Relaxed structures: In0.125Ga0.875As/Al0.625Ga0.375As0.875Sb0.125 on In0.125Ga0.875As(001)

Each layer is strained to the substrate's lattice, and an alloy is one quasirandom cell.

Bulk Al0.625Ga0.375As0.875Sb0.125, strained in its (001) plane (10 Al, 14 As, 6 Ga and 2 Sb atoms), relaxed in r2SCAN+rVV10:
32
Lattice="8.0681 0 0 0 8.0681 0 0 0 11.474" pbc="T T T"
Al 0.001 4.038 0.73
Al 4.034 4.038 0.73
Al 0.001 8.066 0.766
Al 4.033 8.066 0.766
As 2.018 0.001 2.146
As 6.049 0.002 2.146
As 2.018 4.035 2.151
As 6.05 4.035 2.152
Ga 2.021 2.001 3.559
Al 6.051 2.001 3.557
Ga 2.019 6.069 3.558
Ga 6.048 6.07 3.558
As 0 1.971 4.961
As 4.035 1.982 4.968
As 0.001 6.095 4.962
As 4.033 6.084 4.969
Ga 4.032 4.035 6.297
Al 8.067 4.035 6.261
Al 0.002 -0.001 6.455
Ga 4.03 -0.001 6.457
As 2.014 0.003 7.892
As 6.054 0.001 7.886
Sb 2.011 4.029 7.887
Sb 6.056 4.035 7.886
Al 2.021 1.916 9.416
Al 6.048 1.918 9.406
Ga 2.02 6.136 9.394
Al 6.048 6.152 9.405
As 4.037 1.989 10.82
As 8.067 1.99 10.816
As 0.002 6.08 10.811
As 4.032 6.081 10.814

A superlattice of the two layers (15 Al, 46 As, 29 Ga, 4 In and 2 Sb atoms), relaxed in r2SCAN:
96
Lattice="8.0681 0 0 0 8.0681 0 0 0 34.3302" pbc="T T T"
Ga 0.027 4.058 0.667
Ga 4.011 4.051 0.679
Ga 4.005 8.047 0.665
In 0.026 8.054 0.654
As 6.056 4.13 2.033
As 2.017 4.038 2.133
As 5.958 7.971 2.104
As 2.105 0.003 2.205
Ga 2.035 2.034 3.584
In 6.04 2.035 3.559
Ga 2.032 6.04 3.579
Ga 6.036 6.035 3.564
As 4.037 6.038 5.001
As 8.066 6.052 4.978
As 0.087 2.017 5.058
As 3.952 2.026 5.081
Ga 4.022 4.049 6.429
Ga 0.015 4.051 6.425
Ga 0.015 8.053 6.428
Ga 4.021 8.051 6.432
As 6.051 0.001 7.832
As 2.031 4.049 7.833
As 6.039 4.035 7.812
As 2.017 8.056 7.853
Ga 2.033 2.032 9.238
Ga 6.036 2.031 9.237
Ga 2.032 6.04 9.238
Ga 6.034 6.039 9.234
As 0.001 2.103 10.607
As 0.01 5.971 10.587
As 4.034 2.014 10.686
As 4.02 6.057 10.666
Ga 4.021 4.049 12.083
Ga 0.018 4.051 12.079
In 0.02 8.059 12.111
Ga 4.017 8.055 12.106
As 2.02 4.036 13.532
As 6.054 4.12 13.453
As 2.113 0.007 13.642
As 5.955 7.98 13.563
Ga 2.04 2.05 15.005
In 6.035 2.049 15.012
Ga 2.037 6.026 14.994
Ga 6.032 6.019 14.991
As 0.002 6.037 16.395
As 4.033 6.015 16.434
As 0.1 2.032 16.494
As 3.938 2.048 16.535
Al 0.019 8.046 17.82
Al 4.017 8.044 17.828
Al 0.02 4.058 17.871
Al 4.017 4.057 17.912
As 6.053 0.004 19.2
As 2.017 8.041 19.239
As 6.061 4.039 19.279
As 2.009 4.059 19.318
Ga 2.019 1.983 20.661
Al 6.054 1.988 20.651
Ga 2.015 6.085 20.704
Ga 6.051 6.09 20.658
As 4.039 1.973 22.068
As 8.065 1.961 22.065
As 4.043 6.092 22.086
As 8.057 6.105 22.085
Ga 4.037 4.031 23.404
Al 8.062 4.03 23.365
Ga 4.034 0.001 23.571
Al 8.066 0.003 23.57
As 2.011 0.004 24.997
As 6.056 0.001 24.996
Sb 2.008 4.026 24.995
Sb 6.058 4.032 25.003
Al 2.017 1.907 26.526
Al 6.051 1.908 26.516
Ga 2.017 6.141 26.502
Al 6.051 6.158 26.516
As 4.038 1.966 27.919
As 8.064 1.974 27.931
As 0 6.09 27.932
As 4.033 6.098 27.92
Al 4.037 4.032 29.259
Al 8.063 4.031 29.298
Al 4.035 8.067 29.38
Al 8.065 8.067 29.384
As 2.038 4.021 30.672
As 6.027 4.027 30.691
As 2.019 0.011 30.771
As 6.047 0 30.789
Ga 2.034 6.017 32.102
Ga 6.028 6.016 32.149
Ga 2.037 2.05 32.154
Al 6.031 2.046 32.156
As 0.001 2.123 33.513
As 0.022 5.953 33.475
As 4.033 2.026 33.604
As 4.004 6.038 33.564
